Relaxed point defects in HfMnO3 (Ibca)

Each is one defect in a periodic cell, named by the atoms that it adds and removes. Nearby atoms may have rearranged, and its site needn't be the most stable one. Unless it was free, the lattice is the bulk crystal's, which may come from another functional.

One O vacancy (Hf24Mn24O71), relaxed in r2SCAN+U:
119
Lattice="0 9.9855 0 0 0 -10.0183 -14.8955 -14.9782 15.0274" pbc="T T T"
O -1.075 1.537 -8.761
O -1.147 6.135 -8.348
Hf -0.376 0.016 -7.499
Hf -2.479 2.495 -7.498
O -1.116 3.885 -6.684
O -1.582 1.177 -6.172
O -3.357 6.162 -6.184
O -1.076 8.466 -6.25
Mn -2.468 -0.321 -4.997
Mn -2.489 4.665 -4.995
Mn -4.964 2.494 -4.686
O -6.045 -3.473 -3.762
O -3.881 -1.524 -3.758
O -3.364 1.161 -3.826
O -1.088 3.463 -3.756
O -1.609 6.152 -3.826
O -1.135 -1.123 -3.321
O -6.098 1.116 -3.324
O -3.832 3.868 -3.318
Hf -5.351 -4.997 -2.501
Hf -7.445 -2.5 -2.505
Hf -4.58 -0.002 -2.499
Hf -7.446 2.488 -2.504
Hf -2.478 2.493 -2.498
Hf -0.38 4.99 -2.503
Hf -2.483 7.487 -2.5
O -6.099 -1.125 -1.681
O -1.132 1.117 -1.671
O -3.834 6.112 -1.677
O -6.57 -3.835 -1.176
O -3.362 -1.163 -1.169
O -8.334 1.156 -1.178
O -3.882 1.522 -1.239
O -6.051 3.464 -1.244
O -1.601 3.826 -1.167
O -1.084 6.515 -1.245
Mn -4.967 -2.497 -0.317
Mn -7.45 -5.328 0
Mn -7.449 -0.331 -0.001
Mn -2.478 0.336 0.003
Mn -2.489 5.325 -0.003
Mn -9.931 -2.499 0.313
Mn -4.96 2.501 0.323
O -11.026 -8.48 1.227
O -8.849 -6.521 1.244
O -8.331 -3.833 1.173
O -6.048 -1.522 1.246
O -1.593 -1.14 1.192
O -6.563 1.164 1.174
O -3.353 3.836 1.188
O -3.884 -3.46 1.253
O -6.094 -6.112 1.686
O -11.07 -3.872 1.686
O -8.798 -1.123 1.673
O -3.826 1.128 1.696
Hf -12.419 -12.484 2.516
Hf -10.323 -9.98 2.482
Hf -7.45 -7.488 2.502
Hf -9.55 -4.998 2.503
Hf -7.449 -2.497 2.498
Hf -2.491 -2.476 2.511
Hf -5.353 0.005 2.505
Hf -4.576 4.997 2.508
O -11.066 -6.123 3.315
O -6.097 -3.869 3.327
O -3.831 -1.109 3.334
O -8.797 1.118 3.315
O -11.532 -8.825 3.819
O -8.329 -6.156 3.831
O -13.296 -3.829 3.846
O -8.844 -3.471 3.757
O -11.015 -1.523 3.752
O -6.569 -1.161 3.828
O -6.05 1.527 3.763
O -3.874 3.474 3.772
Mn -9.937 -7.498 4.68
Mn -4.967 -2.492 4.695
Mn -12.403 -10.301 5.017
Mn -12.404 -5.34 4.991
Mn -7.443 -4.667 5.006
Mn -7.451 0.331 5.004
Mn -14.893 -7.467 5.318
Mn -9.912 -2.487 5.308
O -13.308 -8.804 6.173
O -6.568 -6.159 6.188
O -11.524 -3.827 6.179
O -8.32 -1.165 6.182
O -13.801 -11.5 6.34
O -8.847 -8.465 6.252
O -11.014 -6.521 6.253
O -11.052 -11.11 6.658
O -13.75 -6.09 6.713
O -8.793 -3.877 6.687
Hf -14.544 -9.952 7.502
Hf -12.409 -7.491 7.519
Hf -10.299 -5.009 7.513
Hf -12.38 -2.521 7.49
Hf -9.548 -0.006 7.509
O -13.753 -13.789 8.343
O -11.072 -8.877 8.32
O -8.797 -6.123 8.338
O -13.813 -8.487 8.771
O -11.535 -6.156 8.842
O -11 -3.484 8.766
O -8.846 -1.53 8.765
Mn -14.834 -12.397 9.699
Mn -9.951 -7.513 9.706
Mn -12.505 -9.906 9.857
Mn -12.409 -4.653 10.027
Mn -14.891 -7.503 10.343
O -11.541 -11.158 11.188
O -13.301 -6.154 11.184
O -13.817 -13.455 11.274
O -13.773 -8.873 11.703
Hf -12.411 -7.513 12.479
Hf -14.512 -4.997 12.527
O -13.764 -11.107 13.381
O -13.804 -6.518 13.774
Mn -14.892 -12.474 14.727
